Relaxed crystal structures

Lu2MoO6 (C2/c), relaxed in r2SCAN:
{"group": "C2/c", "cell": {"a": 16.21, "b": 10.865, "c": 5.258, "beta": 108.73}, "sites": [["Lu", "4e", 0, 0.1055, 0.25], ["Lu", "4e", 0, 0.638, 0.25], ["Lu", "8f", 0.1663, 0.1164, 0.8761], ["Mo", "8f", 0.1553, 0.3616, 0.4375], ["O", "8f", 0.0706, 0.2338, 0.58], ["O", "8f", 0.0795, 0.4705, 0.487], ["O", "8f", 0.0913, 0.0207, 0.0793], ["O", "8f", 0.1065, 0.2809, 0.1261], ["O", "8f", 0.2281, 0.2961, 0.7456], ["O", "8f", 0.2384, 0.4493, 0.3623]]}

Sc2WO6 (P321), relaxed in r2SCAN:
{"group": "P321", "cell": {"a": 8.737, "c": 4.773}, "sites": [["Sc", "3e", 0.3665, 0, 0], ["Sc", "3f", 0.7027, 0, 0.5], ["W", "1a", 0, 0, 0], ["W", "2d", "1/3", "2/3", 0.4995], ["O", "6g", 0.0891, 0.2094, 0.2226], ["O", "6g", 0.1245, 0.5805, 0.2745], ["O", "6g", 0.2228, 0.4568, 0.7248]]}

BaTe2O6 (Cmcm), relaxed in r2SCAN:
{"group": "Cmcm", "cell": {"a": 5.598, "b": 12.87, "c": 7.363}, "sites": [["Ba", "4c", 0, 0.2796, 0.25], ["Te", "4a", 0, 0, 0], ["Te", "4c", 0, 0.5852, 0.25], ["O", "4c", 0, 0.7272, 0.25], ["O", "4c", 0, 0.953, 0.25], ["O", "16h", 0.2362, 0.1051, 0.0449]]}

SrAs2O6 (P-31m), relaxed in r2SCAN:
{"group": "P-31m", "cell": {"a": 4.871, "c": 5.461}, "sites": [["Sr", "1a", 0, 0, 0], ["As", "2d", "1/3", "2/3", 0.5], ["O", "6k", 0.3829, 0, 0.31]]}

Ge(TeO3)2 (P21/c), relaxed in r2SCAN:
{"group": "P2_1/c", "cell": {"a": 5.249, "b": 7.129, "c": 8.955, "beta": 124.51}, "sites": [["Ge", "2a", 0, 0, 0], ["Te", "4e", 0.3, 0.1565, 0.7804], ["O", "4e", 0.1867, 0.0877, 0.2383], ["O", "4e", 0.2742, 0.7076, 0.588], ["O", "4e", 0.2882, 0.1477, 0.9887]]}
